Relaxed structures: R-3m RbLuO2(10-14) on Pm-3m BaZrO3(110)

3 cells of RbLuO2(10-14) on 3 of BaZrO3(110), with [20-2-1] along [1-11]; the film is strained by +1.7% and −3.5% in the plane and +1.1% along its normal. The learned potential PET-MAD placed the film on the substrate, for up to three pairs of terminations. DFT then relaxed up to 6 Å on each side of the interface, with the rest of the substrate held and the rest of the film rigid, and the same atoms of each slab alone.

The interface (21 Ba, 24 Lu, 111 O, 24 Rb and 21 Zr atoms), relaxed in r2SCAN+rVV10:
201
Lattice="4.1947 5.9322 0 -8.3894 5.9322 0 0 0 53.76" pbc="T T F"
O -6.289 4.788 6.72
O -2.095 4.788 6.72
O 2.1 4.788 6.72
Ba 0.002 0.053 7.714
O 0.003 2.798 7.661
Ba -4.193 5.985 7.714
Ba 0.002 5.985 7.714
O -4.192 8.73 7.661
O 0.003 8.73 7.661
Zr -2.096 3.191 7.786
Zr 2.099 3.191 7.786
Zr -2.096 9.123 7.786
O -6.291 7.266 9.108
O -2.097 7.266 9.108
O 2.098 7.266 9.108
O -2.099 4.259 9.434
O 2.096 4.259 9.434
O -2.099 10.191 9.434
O -4.194 5.914 10.716
O 0.001 5.914 10.716
Zr -6.292 5.969 10.717
Zr -2.097 5.969 10.717
Zr 2.097 5.969 10.717
O -4.194 11.846 10.716
Ba -4.194 2.973 10.764
Ba 0.001 2.973 10.764
Ba -4.194 8.905 10.764
O -2.097 1.483 12.216
O -6.292 4.449 12.216
O -2.097 4.449 12.216
O 2.097 4.449 12.216
O -6.292 7.415 12.216
O -2.097 7.415 12.216
Ba 0 0 13.699
O -4.195 2.966 13.699
Zr -2.097 2.966 13.699
O 0 2.966 13.699
Zr 2.097 2.966 13.699
Ba -4.195 5.932 13.699
Ba 0 5.932 13.699
O -4.195 8.898 13.699
Zr -2.097 8.898 13.699
O -2.097 1.483 15.182
O -6.292 4.449 15.182
O -2.097 4.449 15.182
O 2.097 4.449 15.182
O -6.292 7.415 15.182
O -2.097 7.415 15.182
O 0 0 16.665
Ba -4.195 2.966 16.665
Ba 0 2.966 16.665
Zr -6.292 5.932 16.665
O -4.195 5.932 16.665
Zr -2.097 5.932 16.665
O 0 5.932 16.665
Zr 2.097 5.932 16.665
Ba -4.195 8.898 16.665
O -2.097 1.483 18.148
O -6.292 4.449 18.148
O -2.097 4.449 18.148
O 2.097 4.449 18.148
O -6.292 7.415 18.148
O -2.097 7.415 18.148
Ba 0 0 19.631
O -4.195 2.966 19.631
Zr -2.097 2.966 19.631
O 0 2.966 19.631
Zr 2.097 2.966 19.631
Ba -4.195 5.932 19.631
Ba 0 5.932 19.631
O -4.195 8.898 19.631
Zr -2.097 8.898 19.631
O -2.097 1.483 21.114
O -6.292 4.449 21.114
O -2.097 4.449 21.114
O 2.097 4.449 21.114
O -6.292 7.415 21.114
O -2.097 7.415 21.114
Ba -4.167 8.859 22.486
O 0.008 0.05 22.559
Ba -0.032 2.995 22.607
Zr -6.299 5.955 22.597
O -4.216 5.962 22.577
Zr 2.114 5.985 22.601
Ba -0.001 8.875 22.567
Zr -2.115 5.882 22.659
O 0.013 5.864 22.67
O -2.289 4.261 23.913
O 2.301 4.317 23.901
O -2.101 10.183 23.94
O -6.3 7.314 24.2
O -2.085 7.284 24.202
O 2.085 7.347 24.201
O 0.094 3.005 25.549
Zr 2.19 3.195 25.463
Zr -2.195 8.96 25.521
Ba 0.057 0.231 25.608
Ba -4.272 5.744 25.591
Ba 0.095 6.04 25.628
Zr -2.043 3.091 25.756
O -4.239 8.47 25.802
O -0.159 8.739 25.984
O -2.002 4.884 26.499
O -2.386 10.568 26.613
O 2.201 4.762 26.71
O -2.064 2.147 27.551
O -7.729 6.656 28.311
Rb 0.443 3.505 28.482
Rb -4.792 7.7 28.544
O -4.642 4.754 28.685
Lu 2.727 6.191 28.66
Lu -0.002 8.592 28.664
Lu -2.648 10.607 28.76
Rb -2.1 5.688 28.914
O -2.103 8.395 28.935
O 0.534 6.363 29.031
O -4.847 10.221 29.165
O 2.838 6.559 30.827
O 0.123 8.557 30.849
O -2.685 10.539 31.015
Rb -7.025 7.43 31.116
Lu 0.655 6.402 31.22
Rb -1.409 3.451 31.306
Rb -4.25 5.436 31.309
Lu -2.126 8.412 31.262
Lu -4.912 10.339 31.276
O 1.232 4.261 31.563
O -1.543 6.268 31.584
O -4.311 8.21 31.558
O 0.679 6.436 33.493
O -2.118 8.413 33.493
O -4.914 10.39 33.493
Rb -0.828 1.308 33.782
Rb -3.625 3.285 33.782
Lu 1.266 4.276 33.782
Rb -6.421 5.263 33.782
Lu -1.531 6.254 33.782
Lu -4.327 8.231 33.782
O -0.942 4.092 34.072
O -3.739 6.069 34.072
O -6.535 8.047 34.072
O 1.238 4.26 36.017
O -1.559 6.238 36.017
O -4.355 8.215 36.017
Lu -0.972 4.078 36.306
Lu -3.768 6.056 36.306
Rb 1.129 7.042 36.307
Lu -6.565 8.033 36.306
Rb -1.667 9.02 36.307
Rb -4.464 10.997 36.307
O -0.383 1.916 36.596
O -3.18 3.894 36.596
O -5.976 5.871 36.596
O -1 4.062 38.541
O -3.796 6.039 38.541
O -6.593 8.017 38.541
Lu -0.413 1.903 38.83
Lu -3.209 3.88 38.83
Rb 1.688 4.867 38.831
Lu -6.006 5.857 38.83
Rb -1.108 6.844 38.831
Rb -3.905 8.821 38.831
O 1.574 7.65 39.12
O -1.223 9.628 39.12
O -4.019 11.605 39.12
O -0.441 1.886 41.066
O -3.237 3.864 41.066
O -6.034 5.841 41.066
Rb -0.549 4.668 41.355
Rb -3.346 6.646 41.355
Lu 1.544 7.637 41.354
Rb -6.142 8.623 41.355
Lu -1.252 9.614 41.354
Lu -4.049 11.591 41.354
O 2.133 5.475 41.644
O -0.664 7.452 41.644
O -3.46 9.43 41.644
O 1.559 7.644 43.589
O -1.238 9.621 43.589
O -4.034 11.599 43.589
Lu 2.161 5.527 43.911
Lu -0.635 7.505 43.911
Lu -3.432 9.482 43.911
Rb -0.006 2.464 43.953
Rb -2.802 4.442 43.953
Rb -5.599 6.419 43.953
O -0.093 5.308 44.154
O -2.889 7.285 44.154
O -5.686 9.263 44.154
O 2.134 5.49 46.138
O -0.662 7.468 46.138
O -3.459 9.445 46.138
Lu -0.141 5.233 46.269
Lu -2.938 7.21 46.269
Lu -5.734 9.187 46.269
O 0.495 3.171 46.593
O -2.301 5.149 46.593
O -5.098 7.126 46.593
Rb -2.217 2.303 46.987
Rb -5.013 4.281 46.987
Rb -7.81 6.258 46.987

The strained slab of R-3m RbLuO2(10-14) alone (24 Lu, 48 O and 24 Rb atoms), relaxed in r2SCAN+rVV10:
96
Lattice="4.1947 5.9322 0 -8.3894 5.9322 0 0 0 32" pbc="T T F"
Rb 0.824 3.678 6.704
Rb -1.972 5.656 6.71
Rb -4.769 7.633 6.707
O -1.903 2.788 7.029
O -4.699 4.766 7.03
O -7.496 6.743 7.029
Lu 2.933 6.661 7.358
Lu 0.137 8.639 7.358
Lu -2.66 10.616 7.358
O 0.678 6.439 7.476
O -2.119 8.416 7.476
O -4.915 10.393 7.476
O 2.882 6.59 9.441
O 0.086 8.567 9.441
O -2.711 10.545 9.441
Rb -1.391 3.508 9.663
Rb -4.188 5.486 9.664
Lu 0.64 6.384 9.701
Rb -6.984 7.463 9.663
Lu -2.157 8.362 9.701
Lu -4.953 10.339 9.701
O 1.25 4.281 9.999
O -1.546 6.258 9.999
O -4.343 8.236 9.999
O 0.666 6.435 11.93
O -2.131 8.412 11.93
O -4.927 10.39 11.93
Rb -0.841 1.307 12.22
Rb -3.637 3.285 12.22
Lu 1.253 4.276 12.219
Rb -6.434 5.262 12.22
Lu -1.544 6.253 12.219
Lu -4.34 8.23 12.219
O -0.955 4.091 12.509
O -3.752 6.069 12.509
O -6.548 8.046 12.509
O 1.225 4.259 14.454
O -1.572 6.237 14.454
O -4.368 8.214 14.454
Lu -0.985 4.077 14.743
Lu -3.781 6.055 14.743
Rb 1.116 7.041 14.744
Lu -6.578 8.032 14.743
Rb -1.68 9.019 14.744
Rb -4.477 10.996 14.744
O -0.396 1.916 15.033
O -3.193 3.893 15.033
O -5.989 5.87 15.033
O -1.013 4.061 16.979
O -3.809 6.039 16.979
O -6.606 8.016 16.979
Lu -0.426 1.902 17.267
Lu -3.222 3.879 17.267
Rb 1.675 4.866 17.268
Lu -6.019 5.857 17.267
Rb -1.121 6.843 17.268
Rb -3.918 8.821 17.268
O 1.561 7.65 17.557
O -1.236 9.627 17.557
O -4.032 11.604 17.557
O -0.454 1.886 19.503
O -3.25 3.863 19.503
O -6.047 5.84 19.503
Rb -0.562 4.668 19.792
Rb -3.359 6.645 19.792
Lu 1.532 7.636 19.791
Rb -6.155 8.623 19.792
Lu -1.265 9.613 19.791
Lu -4.061 11.591 19.791
O 2.12 5.474 20.081
O -0.676 7.452 20.081
O -3.473 9.429 20.081
O 1.546 7.643 22.026
O -1.25 9.621 22.026
O -4.047 11.598 22.026
Lu 2.148 5.527 22.348
Lu -0.648 7.504 22.348
Lu -3.445 9.482 22.348
Rb -0.018 2.463 22.39
Rb -2.815 4.441 22.39
Rb -5.611 6.418 22.39
O -0.105 5.307 22.591
O -2.902 7.285 22.591
O -5.698 9.262 22.591
O 2.121 5.49 24.575
O -0.675 7.467 24.575
O -3.472 9.444 24.575
Lu -0.154 5.232 24.706
Lu -2.951 7.209 24.706
Lu -5.747 9.187 24.706
O 0.483 3.17 25.03
O -2.314 5.148 25.03
O -5.11 7.125 25.03
Rb -2.229 2.303 25.424
Rb -5.026 4.28 25.424
Rb -7.822 6.258 25.424
